Relaxed structures from a DFT study of N on O's site next to interstitial H in Al2O3 (R-3c)

They can include metastable forms, forms that only their symmetry keeps from distorting, and reference structures, such as a clean host or a free molecule. Many lattices were held, and may come from another functional. Learned potentials proposed many of the starting structures, and made any amorphous part.

A supercell with the defect (32 Al, 1 H, 1 N and 47 O atoms, charge +1, net moment 1 μB), relaxed in r2SCAN:
81
Lattice="4.7596 8.2438 0 9.5191 0 0 4.7596 -2.7479 -8.6642" pbc="T T T"
Al 9.554 0.022 -8.42
Al 14.28 0.004 -8.417
Al 11.925 4.125 -8.374
Al 16.654 4.125 -8.423
O 10.449 -1.368 -7.577
O 12.633 -0.112 -7.587
O 10.262 1.512 -7.594
O 15.011 1.491 -7.577
O 12.83 2.747 -7.585
O 8.067 2.759 -7.585
O 10.259 4.04 -7.608
O 14.998 4.014 -7.589
O 17.391 5.612 -7.589
O 5.695 -1.348 -7.546
O 7.905 -0.083 -7.54
O 12.636 5.622 -7.543
Al 11.905 1.371 -6.755
Al 7.143 1.394 -6.728
Al 9.518 5.503 -6.74
Al 14.294 5.502 -6.728
Al 11.903 -1.376 -6.263
Al 14.281 2.748 -6.252
Al 9.522 2.751 -6.264
Al 7.142 -1.376 -6.192
O 4.028 -1.488 -5.411
O 8.797 -1.491 -5.404
O 6.411 0.117 -5.4
O 11.171 0.116 -5.433
O 8.599 1.382 -5.415
O 13.356 1.37 -5.419
O 6.41 2.633 -5.414
O 11.177 2.641 -5.431
O 8.798 4.231 -5.427
O 13.553 4.229 -5.409
O 10.975 5.492 -5.4
O 15.742 5.492 -5.417
Al 4.758 -0.002 -4.578
Al 9.523 0.002 -4.606
Al 7.144 4.11 -4.587
Al 11.901 4.116 -4.566
Al 7.127 1.373 -4.089
Al 11.895 1.388 -4.142
Al 9.532 5.479 -4.105
Al 14.269 5.481 -4.095
O 8.037 -0.017 -3.263
O 10.239 1.262 -3.272
O 7.885 5.34 -3.27
O 15 6.974 -3.268
O 3.26 -0.005 -3.244
O 5.468 1.26 -3.243
O 7.864 2.846 -3.245
O 12.619 2.849 -3.246
O 5.685 4.122 -3.244
O 10.442 4.111 -3.247
O 12.618 5.377 -3.248
O 10.215 6.981 -3.243
Al 7.14 6.765 -2.497
Al 9.519 2.747 -2.411
Al 4.751 2.755 -2.404
Al 11.862 6.851 -2.409
Al 9.416 -0.03 -1.991
Al 4.76 0.022 -1.922
H 2.124 0.545 -1.883
Al 7.139 4.096 -1.93
Al 11.899 4.122 -1.925
O 6.404 -0.114 -1.084
N 1.641 0.054 -1.119
O 4.037 1.502 -1.06
O 8.795 1.48 -1.092
O 6.224 2.751 -1.077
O 10.985 2.753 -1.058
O 4.034 4.015 -1.083
O 8.789 4.012 -1.084
O 6.413 5.647 -1.102
O 11.149 5.609 -1.088
O 8.539 6.909 -1.094
O 13.337 6.861 -1.094
Al 7.139 1.369 -0.235
Al 4.756 5.509 -0.249
Al 9.518 5.492 -0.23
Al 2.444 1.474 -0.094

A supercell with the defect (32 Al, 1 H, 1 N and 47 O atoms, charge +1, net moment 1 μB), relaxed in HSE06:
81
Lattice="4.7596 8.2438 0 9.5191 0 0 4.7596 -2.7479 -8.6642" pbc="T T T"
Al 9.558 0.024 -8.419
Al 14.282 0.004 -8.416
Al 11.931 4.117 -8.361
Al 16.653 4.125 -8.422
O 10.45 -1.368 -7.577
O 12.635 -0.114 -7.588
O 10.264 1.515 -7.594
O 15.012 1.492 -7.576
O 12.833 2.742 -7.582
O 8.069 2.76 -7.585
O 10.262 4.042 -7.61
O 14.997 4.014 -7.59
O 17.392 5.612 -7.589
O 5.697 -1.346 -7.543
O 7.909 -0.082 -7.537
O 12.635 5.622 -7.543
Al 11.906 1.367 -6.754
Al 7.144 1.395 -6.729
Al 9.519 5.505 -6.743
Al 14.294 5.502 -6.729
Al 11.904 -1.378 -6.263
Al 9.523 2.751 -6.264
Al 7.14 -1.376 -6.187
Al 14.283 2.747 -6.25
O 4.028 -1.49 -5.41
O 8.797 -1.492 -5.404
O 6.411 0.118 -5.397
O 11.171 0.116 -5.434
O 8.598 1.382 -5.415
O 13.355 1.369 -5.417
O 6.41 2.633 -5.414
O 11.177 2.641 -5.431
O 8.799 4.231 -5.429
O 13.553 4.229 -5.409
O 10.976 5.491 -5.399
O 15.742 5.491 -5.416
Al 4.757 -0.003 -4.577
Al 9.523 0.003 -4.61
Al 7.145 4.109 -4.588
Al 11.902 4.114 -4.565
Al 7.126 1.373 -4.087
Al 11.893 1.388 -4.141
Al 9.534 5.477 -4.106
Al 14.268 5.48 -4.094
O 8.033 -0.019 -3.264
O 10.237 1.26 -3.272
O 7.888 5.335 -3.272
O 15 6.974 -3.267
O 3.256 -0.006 -3.243
O 5.466 1.259 -3.242
O 7.863 2.845 -3.245
O 12.619 2.848 -3.246
O 5.686 4.123 -3.243
O 10.442 4.109 -3.246
O 12.617 5.376 -3.247
O 10.212 6.98 -3.241
Al 7.143 6.757 -2.509
Al 9.518 2.745 -2.41
Al 4.751 2.755 -2.405
Al 11.857 6.848 -2.41
Al 9.407 -0.032 -1.997
Al 4.757 0.022 -1.918
H 2.128 0.548 -1.898
Al 7.139 4.095 -1.927
Al 11.898 4.12 -1.922
O 6.403 -0.114 -1.084
N 1.64 0.078 -1.125
O 4.038 1.504 -1.059
O 8.797 1.477 -1.093
O 6.224 2.751 -1.076
O 10.986 2.752 -1.056
O 4.035 4.016 -1.083
O 8.789 4.013 -1.083
O 11.148 5.609 -1.088
O 6.413 5.654 -1.104
O 8.526 6.916 -1.091
O 13.336 6.861 -1.095
Al 4.757 5.511 -0.252
Al 7.142 1.368 -0.237
Al 9.518 5.491 -0.232
Al 2.449 1.482 -0.088

A supercell with the defect (32 Al, 1 H, 1 N and 47 O atoms, charge +1, net moment 1 μB), relaxed in PBEsol:
81
Lattice="4.7596 8.2438 0 9.5191 0 0 4.7596 -2.7479 -8.6642" pbc="T T T"
Al 9.546 0.019 -8.417
Al 14.274 0.005 -8.412
Al 11.917 4.136 -8.388
Al 16.654 4.126 -8.42
O 10.447 -1.368 -7.578
O 12.628 -0.112 -7.586
O 10.256 1.512 -7.592
O 15.008 1.492 -7.578
O 8.066 2.757 -7.583
O 12.828 2.752 -7.587
O 10.254 4.037 -7.607
O 14.998 4.014 -7.588
O 17.389 5.615 -7.587
O 5.69 -1.349 -7.545
O 7.898 -0.088 -7.542
O 12.632 5.623 -7.543
Al 11.903 1.375 -6.759
Al 7.141 1.392 -6.73
Al 9.516 5.501 -6.74
Al 14.291 5.502 -6.731
Al 11.901 -1.374 -6.258
Al 9.52 2.752 -6.261
Al 7.142 -1.375 -6.195
Al 14.279 2.751 -6.25
O 4.028 -1.488 -5.41
O 8.796 -1.493 -5.405
O 6.412 0.119 -5.402
O 11.17 0.119 -5.431
O 8.598 1.382 -5.411
O 13.354 1.372 -5.421
O 6.41 2.632 -5.414
O 11.176 2.642 -5.431
O 8.796 4.234 -5.425
O 13.552 4.231 -5.409
O 10.972 5.493 -5.401
O 15.74 5.493 -5.417
Al 4.759 0 -4.582
Al 9.521 -0.002 -4.603
Al 7.143 4.113 -4.588
Al 11.9 4.119 -4.57
Al 7.13 1.374 -4.086
Al 11.897 1.388 -4.141
Al 9.528 5.483 -4.101
Al 14.269 5.482 -4.094
O 8.044 -0.013 -3.26
O 10.245 1.262 -3.268
O 7.881 5.343 -3.266
O 14.997 6.975 -3.271
O 3.267 -0.003 -3.248
O 5.47 1.26 -3.244
O 7.866 2.848 -3.244
O 12.617 2.851 -3.247
O 5.686 4.121 -3.245
O 10.442 4.114 -3.247
O 12.618 5.378 -3.248
O 10.218 6.985 -3.244
Al 7.131 6.776 -2.484
Al 9.522 2.75 -2.411
Al 4.75 2.754 -2.406
Al 11.869 6.855 -2.412
Al 9.434 -0.025 -1.975
Al 4.764 0.021 -1.922
H 2.181 0.509 -1.892
Al 7.138 4.098 -1.929
Al 11.899 4.124 -1.925
O 6.408 -0.114 -1.084
N 1.656 0.027 -1.128
O 4.034 1.501 -1.063
O 8.791 1.488 -1.089
O 6.22 2.751 -1.078
O 10.979 2.757 -1.061
O 4.033 4.013 -1.082
O 8.789 4.013 -1.083
O 6.413 5.638 -1.096
O 11.152 5.611 -1.087
O 8.553 6.901 -1.1
O 13.338 6.862 -1.091
Al 7.135 1.37 -0.235
Al 4.755 5.506 -0.247
Al 9.517 5.494 -0.23
Al 2.428 1.461 -0.108

A supercell with the defect (32 Al, 1 H, 1 N and 47 O atoms, charge +1, net moment 1 μB), relaxed in RPBE:
81
Lattice="4.7596 8.2438 0 9.5191 0 0 4.7596 -2.7479 -8.6642" pbc="T T T"
Al 9.547 0.019 -8.417
Al 14.274 0.005 -8.413
Al 11.918 4.135 -8.387
Al 16.654 4.125 -8.42
O 10.443 -1.368 -7.578
O 12.631 -0.109 -7.586
O 10.259 1.509 -7.593
O 15.011 1.488 -7.578
O 8.062 2.758 -7.584
O 12.824 2.752 -7.587
O 10.257 4.041 -7.608
O 15 4.017 -7.589
O 17.392 5.611 -7.588
O 5.687 -1.349 -7.546
O 7.902 -0.085 -7.542
O 12.635 5.619 -7.544
Al 11.903 1.375 -6.758
Al 7.141 1.392 -6.73
Al 9.516 5.501 -6.74
Al 14.292 5.502 -6.731
Al 11.902 -1.374 -6.259
Al 9.52 2.751 -6.262
Al 14.28 2.751 -6.25
Al 7.142 -1.375 -6.194
O 4.026 -1.485 -5.41
O 8.795 -1.489 -5.405
O 6.41 0.116 -5.402
O 11.168 0.116 -5.432
O 8.602 1.382 -5.412
O 13.359 1.372 -5.42
O 6.408 2.636 -5.414
O 11.174 2.645 -5.431
O 8.795 4.23 -5.426
O 13.551 4.228 -5.409
O 10.977 5.492 -5.402
O 15.744 5.493 -5.417
Al 4.759 -0.001 -4.582
Al 9.521 0 -4.604
Al 7.144 4.113 -4.588
Al 11.901 4.118 -4.57
Al 7.13 1.374 -4.086
Al 11.897 1.388 -4.14
Al 9.53 5.483 -4.101
Al 14.27 5.482 -4.094
O 8.039 -0.014 -3.26
O 10.244 1.266 -3.27
O 7.884 5.346 -3.266
O 15.001 6.972 -3.269
O 3.265 -0.006 -3.249
O 5.472 1.264 -3.244
O 7.868 2.844 -3.244
O 12.62 2.847 -3.247
O 5.682 4.122 -3.244
O 10.439 4.114 -3.247
O 12.62 5.381 -3.248
O 10.221 6.98 -3.245
Al 7.134 6.776 -2.487
Al 9.522 2.75 -2.411
Al 4.751 2.754 -2.406
Al 11.868 6.855 -2.412
Al 9.431 -0.026 -1.977
Al 4.763 0.021 -1.923
H 2.163 0.512 -1.881
Al 7.138 4.098 -1.929
Al 11.899 4.124 -1.925
O 6.405 -0.11 -1.085
N 1.647 0.032 -1.124
O 4.033 1.497 -1.063
O 8.79 1.483 -1.089
O 6.224 2.751 -1.078
O 10.984 2.756 -1.061
O 4.031 4.017 -1.082
O 8.787 4.016 -1.083
O 6.411 5.637 -1.097
O 11.149 5.608 -1.087
O 8.556 6.901 -1.099
O 13.342 6.861 -1.091
Al 7.136 1.37 -0.235
Al 4.755 5.507 -0.248
Al 9.517 5.494 -0.231
Al 2.431 1.462 -0.105
